Relaxed crystal structures

Ba3La4O9 (P-3m1), relaxed in r2SCAN:
{"group": "P-3m1", "cell": {"a": 3.925, "c": 21.912}, "sites": [["Ba", "1a", 0, 0, 0], ["Ba", "2d", "1/3", "2/3", 0.573], ["La", "2d", "1/3", "2/3", 0.8576], ["La", "2c", 0, 0, 0.2846], ["O", "2d", "1/3", "2/3", 0.0718], ["O", "2c", 0, 0, 0.1727], ["O", "2d", "1/3", "2/3", 0.7457], ["O", "2d", "1/3", "2/3", 0.3553], ["O", "1b", 0, 0, 0.5]]}

Sr3La4O9 (P-3m1), relaxed in r2SCAN:
{"group": "P-3m1", "cell": {"a": 3.843, "c": 21.197}, "sites": [["Sr", "1a", 0, 0, 0], ["Sr", "2d", "1/3", "2/3", 0.5676], ["La", "2d", "1/3", "2/3", 0.8592], ["La", "2c", 0, 0, 0.2915], ["O", "2d", "1/3", "2/3", 0.0666], ["O", "2c", 0, 0, 0.1737], ["O", "2d", "1/3", "2/3", 0.7414], ["O", "2d", "1/3", "2/3", 0.3657], ["O", "1b", 0, 0, 0.5]]}

Ra3Ac4O9 (R3), relaxed in r2SCAN:
{"group": "R3", "cell": {"a": 6.588, "c": 28.081}, "sites": [["Ra", "3a", 0, 0, 0], ["Ra", "3a", 0, 0, 0.171], ["Ra", "3a", 0, 0, 0.5741], ["Ac", "3a", 0, 0, 0.3045], ["Ac", "3a", 0, 0, 0.4316], ["Ac", "3a", 0, 0, 0.7399], ["Ac", "3a", 0, 0, 0.8685], ["O", "9b", -0.0041, 0.5944, 0.5858], ["O", "9b", 0.0201, 0.4036, 0.0324], ["O", "9b", 0.0782, 0.3457, 0.4775]]}

Ra3La4O9 (R3), relaxed in r2SCAN:
{"group": "R3", "cell": {"a": 6.443, "c": 27.118}, "sites": [["Ra", "3a", 0, 0, 0], ["Ra", "3a", 0, 0, 0.1687], ["Ra", "3a", 0, 0, 0.5763], ["La", "3a", 0, 0, 0.3034], ["La", "3a", 0, 0, 0.4303], ["La", "3a", 0, 0, 0.7389], ["La", "3a", 0, 0, 0.8668], ["O", "9b", -0.0027, 0.579, 0.5848], ["O", "9b", 0.0161, 0.4206, 0.0305], ["O", "9b", 0.0933, 0.3435, 0.4761]]}

Ba3La4O9 (R-3m), relaxed in r2SCAN:
{"group": "R-3m", "cell": {"a": 3.9, "c": 66.891}, "sites": [["Ba", "3a", 0, 0, 0], ["Ba", "6c", 0, 0, 0.0499], ["La", "6c", 0, 0, 0.2364], ["La", "6c", 0, 0, 0.1439], ["O", "6c", 0, 0, 0.3083], ["O", "6c", 0, 0, 0.407], ["O", "6c", 0, 0, 0.107], ["O", "6c", 0, 0, 0.1995], ["O", "3b", 0, 0, 0.5]]}
